Relaxed structures from a DFT study of randomly placed Hf vacancies in HfSi (Pnma); 6.2 per 100 lattice sites, or 12% of the Hf sites

They can include metastable forms, forms that only their symmetry keeps from distorting, and reference structures, such as a clean host or a free molecule. Many lattices were held, and may come from another functional. Learned potentials proposed many of the starting structures, and made any amorphous part.

A periodic cell (84 Hf and 96 Si atoms), relaxed in PBEsol with the lattice free:
180
Lattice="-13.845 -0.0008 0.0315 -0.001 -14.6722 0.0028 -0.0354 -0.0029 15.5965" pbc="T T T"
Hf -5.711 -10.087 0.632
Hf -5.712 -2.75 0.643
Hf -12.627 -13.731 0.666
Hf -5.7 -13.748 0.667
Si -10.663 -11.91 0.737
Si -3.753 -11.896 0.746
Hf -12.608 -10.081 0.697
Si -3.756 -8.265 0.741
Si -10.769 -8.179 0.73
Hf -5.703 -6.423 0.656
Si -10.766 -4.659 0.722
Hf -12.618 -2.766 0.699
Si -3.763 -4.591 0.75
Si -10.684 -0.915 0.751
Si -3.749 -0.914 0.753
Si -0.212 -4.687 1.817
Si -7.224 -11.914 1.88
Si -0.316 -11.906 1.88
Si -7.211 -8.254 1.876
Si -0.179 -8.14 1.853
Si -7.213 -4.582 1.893
Si -7.224 -0.922 1.892
Si -0.266 -0.923 1.927
Hf -9.17 -13.751 1.971
Hf -2.238 -13.751 1.967
Hf -9.169 -10.068 1.97
Hf -2.229 -10.051 1.972
Hf -9.13 -6.417 1.973
Hf -2.256 -6.426 1.975
Hf -9.176 -2.767 1.981
Hf -2.223 -2.761 1.967
Hf -11.581 -11.899 3.244
Hf -11.585 -4.593 3.244
Hf -4.708 -11.917 3.264
Si -6.625 -10.076 3.333
Hf -4.663 -8.255 3.271
Hf -11.645 -8.23 3.274
Si -6.616 -6.43 3.344
Hf -4.706 -4.593 3.261
Hf -11.636 -0.924 3.268
Hf -4.681 -0.913 3.282
Si -6.633 -13.756 3.351
Si -13.632 -13.673 3.424
Si -13.643 -10.117 3.403
Si -13.668 -2.879 3.419
Si -6.624 -2.747 3.357
Si -13.628 -6.346 3.491
Si -10.105 -13.74 4.493
Si -3.078 -13.68 4.524
Si -10.108 -10.062 4.508
Si -3.074 -10.148 4.515
Si -10.088 -6.421 4.463
Si -3.085 -6.362 4.534
Si -10.106 -2.768 4.518
Si -3.087 -2.832 4.509
Hf -8.143 -11.911 4.565
Hf -8.147 -8.252 4.586
Hf -1.261 -8.253 4.566
Hf -8.126 -4.592 4.582
Hf -8.159 -0.91 4.591
Hf -1.224 -0.919 4.579
Hf -5.724 -10.1 5.843
Hf -12.615 -13.738 5.892
Hf -5.733 -13.748 5.865
Hf -12.625 -10.086 5.87
Si -3.793 -8.259 5.926
Si -10.794 -8.175 5.931
Hf -5.73 -6.398 5.853
Si -10.79 -4.666 5.923
Hf -5.727 -2.777 5.887
Hf -12.616 -2.747 5.887
Si -3.757 -0.919 5.907
Si -10.686 -11.906 5.977
Si -3.748 -11.907 5.973
Si -3.766 -4.606 5.987
Si -10.69 -0.913 5.965
Si -0.266 -4.658 6.958
Si -7.229 -11.915 7.128
Si -0.29 -11.899 7.059
Si -7.167 -8.223 7.109
Si -0.224 -8.193 7.068
Si -7.213 -0.923 7.128
Si -0.291 -0.916 7.113
Hf -9.155 -13.756 7.178
Hf -2.244 -13.749 7.205
Hf -2.25 -10.059 7.179
Hf -9.136 -10.044 7.163
Hf -2.298 -6.459 7.235
Hf -9.166 -6.444 7.192
Si -7.261 -4.623 7.175
Hf -9.183 -2.76 7.156
Hf -2.248 -2.773 7.174
Hf -4.709 -11.908 8.445
Hf -11.645 -8.186 8.445
Hf -4.7 -0.959 8.44
Si -6.542 -10.012 8.534
Hf -11.644 -4.597 8.454
Hf -4.708 -4.555 8.451
Hf -11.657 -0.967 8.47
Si -6.617 -13.753 8.621
Si -13.445 -13.657 8.571
Si -13.458 -10.136 8.606
Si -6.59 -6.46 8.647
Si -13.674 -6.341 8.616
Si -13.699 -2.869 8.597
Si -6.759 -2.835 8.651
Si -10.252 -13.658 9.649
Si -10.293 -10.173 9.567
Si -3.275 -10.019 9.65
Si -3.252 -13.744 9.697
Hf -8.246 -8.306 9.746
Hf -1.229 -8.285 9.715
Si -3.286 -6.495 9.692
Si -10.016 -6.376 9.725
Si -10.004 -2.836 9.697
Si -3.081 -2.813 9.744
Hf -1.24 -0.878 9.746
Hf -8.204 -11.889 9.751
Hf -1.288 -11.924 9.758
Hf -8.216 -0.884 9.761
Hf -12.655 -13.777 11.117
Si -10.821 -11.851 11.124
Si -3.712 -11.866 11.137
Hf -5.755 -10.111 11.058
Si -10.789 -8.343 11.069
Hf -12.631 -6.436 11.071
Si -3.847 -4.674 11.097
Si -10.679 -4.595 11.146
Hf -12.635 -2.782 11.067
Hf -5.685 -2.746 11.073
Si -10.681 -0.934 11.095
Si -3.85 -0.866 11.113
Si -3.756 -8.299 11.161
Si -7.181 -12.01 12.211
Si -7.18 -8.169 12.178
Si -7.194 -4.658 12.17
Si -0.368 -4.614 12.2
Si -7.174 -0.853 12.214
Si -0.31 -11.833 12.261
Si -0.314 -8.311 12.271
Si -0.327 -0.946 12.269
Hf -9.221 -13.751 12.362
Hf -2.228 -13.749 12.37
Hf -9.168 -10.103 12.373
Hf -2.28 -6.471 12.377
Hf -9.219 -6.442 12.379
Hf -9.172 -2.775 12.388
Hf -2.274 -2.762 12.372
Hf -4.741 -11.92 13.624
Hf -11.621 -8.252 13.62
Hf -4.737 -8.253 13.628
Hf -11.632 -4.594 13.645
Hf -11.631 -0.932 13.64
Hf -4.723 -0.936 13.643
Si -6.658 -13.77 13.734
Si -13.588 -13.739 13.732
Hf -11.624 -11.907 13.666
Si -6.704 -10.086 13.672
Si -6.65 -6.398 13.696
Hf -4.727 -4.576 13.654
Si -6.701 -2.774 13.698
Si -13.566 -10.064 13.776
Si -13.574 -6.427 13.769
Si -13.583 -2.786 13.764
Si -3.184 -10.083 14.816
Si -10.13 -13.758 14.881
Si -3.19 -13.746 14.859
Si -10.107 -10.063 14.899
Si -10.141 -6.427 14.873
Si -3.209 -6.427 14.866
Hf -1.276 -4.6 14.941
Si -10.13 -2.78 14.914
Si -3.199 -2.754 14.88
Hf -8.178 -11.933 14.961
Hf -1.238 -11.911 14.953
Hf -8.162 -8.232 14.952
Hf -1.248 -8.242 14.962
Hf -8.168 -4.601 14.986
Hf -8.185 -0.923 14.963
Hf -1.242 -0.92 14.968

A periodic cell (84 Hf and 96 Si atoms), relaxed in PBEsol with the lattice free:
180
Lattice="-13.8249 0.0019 0.0017 0.0027 -10.9992 -10.4059 0.0003 -10.9999 10.4065" pbc="T T T"
Si -7.208 -11.906 -8.576
Si -0.411 -11.903 -8.475
Hf -9.184 -10.109 -8.421
Hf -11.584 -11.913 -7.214
Hf -4.704 -11.908 -7.163
Hf -11.587 -8.295 -7.179
Si -6.604 -13.741 -7.077
Si -6.524 -10.022 -7.107
Si -13.551 -13.736 -7.018
Si -13.639 -10.147 -7.015
Si -10.181 -13.826 -5.988
Si -3.046 -10.108 -6.033
Si -3.233 -6.504 -6.03
Si -3.065 -13.669 -5.887
Si -10.084 -10.129 -5.886
Si -10.087 -6.427 -5.939
Hf -1.274 -15.604 -5.841
Hf -8.113 -15.55 -5.832
Hf -8.113 -11.931 -5.842
Hf -8.17 -8.267 -5.843
Hf -1.162 -8.216 -5.761
Hf -5.678 -13.7 -4.554
Hf -5.689 -10.085 -4.557
Si -3.741 -8.283 -4.551
Hf -12.614 -6.41 -4.571
Hf -5.699 -6.426 -4.56
Si -3.852 -15.627 -4.498
Si -10.789 -15.502 -4.477
Si -10.764 -12.029 -4.517
Si -3.697 -11.862 -4.474
Hf -12.589 -10.087 -4.549
Si -10.676 -8.251 -4.471
Si -7.073 -15.685 -3.37
Si -0.192 -15.471 -3.415
Si -0.222 -12.003 -3.418
Hf -2.172 -17.385 -3.254
Si -7.215 -11.89 -3.305
Hf -2.164 -10.098 -3.276
Si -7.194 -8.245 -3.338
Si -0.243 -8.24 -3.274
Hf -9.159 -6.421 -3.269
Si -7.212 -4.574 -3.273
Si -0.322 -4.58 -3.338
Hf -9.151 -17.402 -3.248
Hf -9.117 -13.788 -3.248
Hf -2.275 -13.764 -3.214
Hf -9.176 -10.088 -3.246
Hf -2.233 -6.462 -3.233
Hf -11.573 -19.258 -1.964
Hf -4.687 -11.921 -1.96
Hf -4.705 -4.553 -1.954
Hf -11.576 -4.543 -1.97
Si -6.495 -17.49 -1.884
Si -13.533 -17.39 -1.887
Hf -11.582 -15.575 -1.931
Hf -4.661 -15.577 -1.939
Si -6.643 -13.773 -1.898
Si -13.53 -13.731 -1.858
Hf -11.577 -11.927 -1.949
Si -13.531 -10.124 -1.869
Si -6.528 -10.002 -1.891
Hf -11.591 -8.217 -1.942
Si -6.615 -6.425 -1.879
Si -13.595 -6.329 -1.818
Si -13.655 -2.828 -1.785
Si -6.849 -2.741 -1.731
Si -3.266 -20.978 -0.78
Si -3.271 -17.545 -0.801
Si -3.255 -9.98 -0.822
Si -9.973 -21.188 -0.724
Hf -8.152 -19.252 -0.664
Si -10.082 -17.428 -0.733
Hf -8.117 -15.619 -0.652
Hf -1.236 -15.581 -0.672
Si -10.047 -13.755 -0.73
Si -3.182 -13.769 -0.685
Hf -8.134 -11.904 -0.654
Si -10.093 -10.071 -0.729
Hf -8.171 -8.235 -0.651
Si -3.154 -6.409 -0.739
Si -9.965 -6.286 -0.726
Si -9.824 -2.769 -0.692
Si -3.074 -2.779 -0.682
Hf -1.192 -19.254 -0.646
Hf -1.244 -11.908 -0.618
Hf -1.18 -8.246 -0.621
Hf -1.227 -0.885 -0.638
Hf -5.665 -21.026 0.631
Hf -12.607 -17.433 0.645
Hf -5.673 -13.784 0.633
Hf -12.601 -6.373 0.636
Hf -5.694 -6.378 0.62
Hf -12.63 -21.116 0.686
Si -10.682 -19.295 0.695
Hf -5.662 -17.48 0.665
Si -10.659 -15.592 0.728
Hf -12.61 -13.762 0.678
Si -10.658 -11.918 0.732
Si -3.74 -11.887 0.704
Hf -12.607 -10.073 0.66
Hf -5.696 -10.07 0.657
Si -10.661 -8.196 0.702
Si -3.765 -8.222 0.701
Si -3.687 -4.595 0.716
Si -10.663 -4.526 0.725
Hf -12.629 -2.721 0.654
Hf -5.597 -2.736 0.663
Si -10.628 -0.973 0.697
Si -3.619 -15.727 0.786
Si -3.639 -0.805 0.757
Si -3.518 -19.257 0.857
Si -7.241 -19.277 1.835
Si -7.211 -8.201 1.85
Si -7.208 -4.562 1.822
Si -0.416 -15.682 1.874
Si -7.202 -15.632 1.88
Si -7.201 -11.913 1.862
Si -0.299 -11.915 1.887
Si -0.274 -8.195 1.897
Si -0.283 -4.552 1.853
Si -0.538 -19.318 1.957
Hf -9.18 -17.449 1.962
Hf -9.14 -13.758 1.959
Hf -2.244 -13.745 1.964
Hf -9.145 -10.052 1.957
Hf -2.233 -10.051 1.959
Hf -9.153 -6.377 1.958
Hf -2.229 -6.411 1.988
Hf -9.142 -2.765 1.998
Hf -2.268 -2.756 1.993
Hf -11.584 -15.596 3.228
Hf -4.701 -15.604 3.244
Hf -11.6 -11.914 3.246
Hf -4.674 -11.891 3.242
Hf -11.58 -8.229 3.234
Hf -4.674 -8.232 3.238
Hf -4.663 -4.558 3.244
Si -13.543 -17.466 3.293
Si -6.535 -17.524 3.308
Si -13.551 -13.789 3.314
Si -6.615 -13.755 3.322
Si -13.541 -10.06 3.332
Si -6.634 -10.049 3.331
Si -13.395 -6.279 3.334
Si -6.597 -6.378 3.368
Si -10.18 -6.291 4.45
Hf -1.245 -15.636 4.543
Si -10.073 -13.753 4.469
Si -3.179 -13.772 4.48
Si -10.072 -10.077 4.477
Si -3.163 -10.029 4.513
Si -3.209 -6.431 4.492
Hf -8.113 -15.602 4.555
Hf -8.118 -11.913 4.567
Hf -1.224 -11.922 4.569
Hf -8.164 -8.204 4.554
Hf -1.197 -8.21 4.552
Hf -12.611 -13.755 5.837
Hf -12.601 -10.077 5.842
Hf -5.704 -10.114 5.818
Si -10.674 -15.586 5.923
Hf -5.69 -13.768 5.85
Si -10.645 -8.222 5.903
Hf -12.604 -6.425 5.876
Si -3.744 -15.637 5.952
Si -10.67 -11.909 5.951
Si -3.752 -11.909 5.951
Si -3.909 -8.157 6.011
Si -7.08 -8.192 7.015
Hf -9.16 -13.755 7.118
Si -7.208 -11.933 7.141
Si -0.283 -11.923 7.106
Hf -9.138 -10.057 7.148
Si -0.284 -8.247 7.09
Hf -2.256 -13.742 7.159
Hf -2.237 -10.047 7.152
Hf -11.613 -11.97 8.461
Hf -4.675 -11.942 8.467
Si -6.604 -10.062 8.507
Si -13.512 -10.085 8.552

A periodic cell (84 Hf and 96 Si atoms), relaxed in PBEsol with the lattice free:
180
Lattice="6.8934 -11.0431 0.003 13.7888 7.3633 -0.0111 -0.0076 -0.0092 15.6105" pbc="T T T"
Hf 8.096 -10.102 0.649
Hf 8.126 -6.485 0.634
Hf 15.04 0.913 0.641
Hf 14.997 4.604 0.627
Hf 14.996 -6.417 0.673
Si 3.177 -4.57 0.7
Si 16.962 -4.621 0.677
Si 9.949 -4.541 0.656
Hf 15.036 -2.77 0.662
Si 9.848 -0.917 0.667
Si 16.966 -0.937 0.718
Si 9.942 2.693 0.657
Si 10.209 -8.378 0.775
Si 3.232 -0.838 0.78
Si 13.463 -4.589 1.847
Si 6.701 -4.521 1.777
Si 6.772 -0.955 1.793
Si 13.493 2.744 1.836
Si 13.482 6.44 1.846
Si 6.581 -8.275 1.878
Hf 11.555 -6.41 1.945
Hf 11.557 -2.752 1.933
Si 13.5 -0.942 1.858
Hf 11.547 0.913 1.923
Si 6.584 2.765 1.85
Hf 11.546 4.576 1.915
Hf 4.666 -6.42 1.953
Hf 18.432 -2.772 1.952
Hf 4.664 -2.743 1.96
Hf 9.102 -8.262 3.245
Hf 9.135 -4.6 3.236
Hf 16.039 -4.605 3.211
Si 7.138 0.899 3.226
Hf 9.098 2.745 3.218
Hf 16.022 2.758 3.223
Si 7.179 -10.12 3.319
Si 7.172 -6.41 3.295
Si 7.2 -2.752 3.279
Hf 2.197 -0.936 3.254
Hf 9.149 -0.937 3.27
Hf 16.009 -0.939 3.251
Si 14.083 0.901 3.311
Si 14.06 4.585 3.31
Si 13.985 -6.385 3.363
Si 13.983 -2.843 3.387
Si 3.749 0.912 4.402
Si 10.634 0.898 4.44
Si 10.736 -6.373 4.487
Si 3.744 -2.753 4.464
Si 10.753 -2.822 4.495
Si 17.529 -2.761 4.474
Si 17.528 0.918 4.461
Hf 5.687 2.736 4.547
Si 10.634 4.581 4.451
Hf 12.572 6.435 4.544
Hf 5.678 -8.272 4.562
Hf 5.682 -4.59 4.557
Hf 5.682 -0.927 4.555
Hf 12.592 -0.917 4.559
Hf 12.574 2.733 4.553
Hf 15.009 -6.475 5.847
Hf 8.087 -6.427 5.825
Hf 8.081 -2.758 5.826
Hf 8.089 0.905 5.794
Hf 15.002 0.919 5.848
Hf 14.997 4.606 5.834
Hf 8.098 -10.112 5.854
Si 10.045 -8.274 5.891
Si 3.159 -4.594 5.931
Si 16.929 -4.613 5.912
Hf 15.012 -2.763 5.865
Si 3.144 -0.902 5.926
Si 10.041 -0.941 5.933
Si 16.938 -0.916 5.931
Si 10.044 2.73 5.915
Si 10.065 -4.598 5.952
Si 13.471 -4.612 7.035
Si 6.6 -8.259 7.092
Si 6.597 -4.595 7.112
Si 6.627 -0.897 7.081
Si 13.495 -0.929 7.086
Si 6.604 2.711 7.09
Si 13.488 2.76 7.08
Si 13.492 6.447 7.068
Hf 11.56 -6.468 7.171
Hf 4.645 -6.442 7.174
Hf 11.545 -2.762 7.193
Hf 18.443 -2.756 7.152
Hf 4.66 -2.736 7.174
Hf 4.624 0.926 7.169
Hf 11.576 0.905 7.151
Hf 11.538 4.595 7.159
Hf 9.137 -8.291 8.442
Hf 9.128 -4.606 8.445
Hf 9.133 2.796 8.403
Si 14.072 -6.442 8.547
Hf 16.012 -4.608 8.458
Si 14.07 -2.781 8.543
Si 7.302 -2.675 8.528
Hf 2.231 -0.902 8.458
Hf 16.016 -0.937 8.455
Si 14.096 0.921 8.534
Hf 16.026 2.775 8.453
Si 14.074 4.6 8.53
Si 7.182 -10.116 8.558
Si 7.208 -6.435 8.609
Si 7.348 0.842 8.571
Si 10.488 0.867 9.613
Si 10.626 -6.459 9.683
Hf 5.636 -4.576 9.745
Si 17.534 -2.772 9.691
Si 3.719 -2.728 9.703
Si 10.529 -2.687 9.679
Hf 5.639 -0.908 9.741
Si 3.728 0.931 9.745
Si 17.501 0.91 9.715
Si 10.61 4.579 9.728
Hf 12.553 6.427 9.733
Hf 5.665 -8.28 9.785
Hf 12.583 -4.608 9.806
Hf 12.576 -0.9 9.764
Hf 5.697 2.718 9.761
Hf 12.568 2.739 9.777
Hf 15.011 -6.4 11.039
Hf 14.985 4.608 11.041
Hf 8.09 -10.13 11.05
Si 9.926 -8.217 11.141
Si 9.996 -4.66 11.113
Hf 8.098 -2.791 11.066
Hf 14.982 -2.769 11.058
Si 9.911 -0.849 11.115
Hf 15.008 0.903 11.061
Si 9.895 2.666 11.133
Si 3.146 -4.583 11.161
Si 17.034 -4.538 11.214
Si 17.015 -1.004 11.196
Si 3.135 -0.912 11.226
Si 6.693 -4.682 12.214
Si 6.723 -0.809 12.232
Si 6.806 2.663 12.234
Si 6.568 -8.308 12.329
Si 13.507 -4.608 12.345
Hf 11.542 -2.764 12.333
Si 13.465 -0.929 12.289
Si 13.513 2.752 12.328
Hf 11.555 4.554 12.339
Si 13.372 6.493 12.275
Hf 11.601 -6.484 12.381
Hf 4.636 -6.43 12.384
Hf 4.714 -2.742 12.375
Hf 11.552 0.91 12.361
Hf 4.693 0.965 12.398
Hf 15.964 -4.596 13.65
Hf 9.116 -0.924 13.633
Si 7.217 -10.189 13.718
Hf 9.095 -8.299 13.674
Si 14.071 -6.553 13.718
Si 7.2 -6.443 13.722
Hf 9.129 -4.597 13.652
Si 7.179 -2.764 13.729
Hf 16.003 -0.939 13.655
Hf 15.997 2.723 13.652
Si 14.189 4.692 13.672
Si 13.963 -2.697 13.798
Si 13.981 0.838 13.79
Si 7.23 0.959 13.811
Si 17.55 -2.777 14.82
Si 3.606 -2.649 14.834
Si 3.654 0.864 14.832
Si 10.492 4.474 14.797
Si 10.711 -6.531 14.923
Hf 5.626 -4.59 14.94
Si 10.69 -2.701 14.906
Hf 5.672 -0.932 14.941
Si 10.723 0.842 14.9
Si 17.523 0.906 14.874
Hf 12.589 2.788 14.947
Hf 5.684 -8.283 14.965
Hf 12.558 -4.623 14.952
Hf 12.536 6.389 14.956
